Relaxed point defects in W8Cr (I4/mmm)

Each is one defect in a periodic cell, named by the atoms that it adds and removes. Nearby atoms may have rearranged, and its site needn't be the most stable one. Unless it was free, the lattice is the bulk crystal's, which may come from another functional.

Ag in place of one W atom (AgCr6W47), relaxed in r2SCAN:
54
Lattice="0 -9.4136 0 9.4136 0 0 0 0 9.4291" pbc="T T T"
W 3.121 -9.399 0
W 0.015 -6.292 0
Ag 3.216 -6.198 0
W 6.213 -6.243 0
W 3.171 -3.201 0
W 6.248 -3.165 0
W 9.41 -3.124 0
W 6.29 -0.003 0
Cr 9.409 -0.005 0
W 1.525 -7.889 1.586
W 4.731 -7.857 1.594
W 7.871 -7.875 1.571
W 1.556 -4.683 1.594
Cr 4.751 -4.662 1.639
W 7.827 -4.707 1.572
W 4.706 -1.586 1.572
W 1.539 -1.542 1.571
W 7.873 -1.541 1.569
W 3.162 -6.251 3.118
W 6.244 -6.252 3.145
W 9.41 -6.294 3.143
W 3.161 -3.169 3.145
W 6.246 -3.167 3.146
W 9.406 -3.118 3.147
W 3.119 -0.004 3.143
W 6.295 -0.008 3.147
Cr 9.41 -0.004 3.146
W 1.539 -7.875 4.715
W 7.871 -7.872 4.715
W 4.704 -7.829 4.715
W 1.584 -4.71 4.715
Cr 4.71 -4.703 4.715
W 7.83 -4.711 4.715
W 4.702 -1.583 4.715
W 1.541 -1.542 4.715
W 7.872 -1.542 4.715
W 3.162 -6.251 6.311
W 6.244 -6.252 6.284
W 9.41 -6.294 6.286
W 3.161 -3.169 6.284
W 6.246 -3.167 6.283
W 9.406 -3.118 6.282
W 3.119 -0.004 6.286
W 6.295 -0.008 6.282
Cr 9.41 -0.004 6.283
W 1.525 -7.889 7.843
W 4.731 -7.857 7.835
W 1.556 -4.683 7.835
Cr 4.751 -4.662 7.791
W 7.871 -7.875 7.859
W 7.827 -4.707 7.857
W 4.706 -1.586 7.857
W 1.539 -1.542 7.859
W 7.873 -1.541 7.86

Ag in place of one Cr atom (AgCr5W48), relaxed in r2SCAN:
54
Lattice="0 -9.4136 0 9.4136 0 0 0 0 9.4291" pbc="T T T"
Ag 0.004 -9.411 0.002
W 3.112 -9.411 0.002
W 6.311 -9.411 0.002
W 0.005 -6.304 0.002
W 3.175 -6.241 0.002
W 6.248 -6.241 0.002
W 3.175 -3.167 0.002
W 6.248 -3.168 0.002
W 0.005 -3.105 0.002
W 1.583 -7.833 1.619
W 4.711 -7.823 1.575
W 7.84 -7.833 1.619
W 1.592 -4.704 1.575
Cr 4.711 -4.704 1.57
W 7.831 -4.704 1.575
W 1.583 -1.575 1.619
W 4.711 -1.585 1.575
W 7.84 -1.575 1.619
Cr 0.005 -9.411 3.147
W 3.177 -6.239 3.149
W 6.246 -6.239 3.149
W 3.177 -3.169 3.149
W 6.246 -3.169 3.149
W 3.131 -9.411 3.15
W 6.292 -9.411 3.15
W 0.005 -6.285 3.15
W 0.005 -3.124 3.15
W 1.549 -7.867 4.716
W 7.874 -7.867 4.716
W 4.711 -7.824 4.716
W 1.591 -4.704 4.716
Cr 4.711 -4.704 4.716
W 7.831 -4.704 4.716
W 4.711 -1.584 4.716
W 1.549 -1.542 4.716
W 7.874 -1.542 4.716
Cr 0.005 -9.411 6.285
W 3.131 -9.411 6.282
W 6.292 -9.411 6.282
W 0.005 -6.285 6.282
W 3.177 -6.239 6.284
W 6.246 -6.239 6.283
W 3.177 -3.17 6.284
W 6.246 -3.17 6.283
W 0.005 -3.124 6.282
W 1.583 -7.833 7.813
W 7.84 -7.833 7.813
W 1.583 -1.575 7.813
W 7.84 -1.576 7.813
W 4.711 -7.823 7.857
W 1.592 -4.704 7.857
Cr 4.711 -4.704 7.862
W 7.831 -4.704 7.857
W 4.711 -1.585 7.857
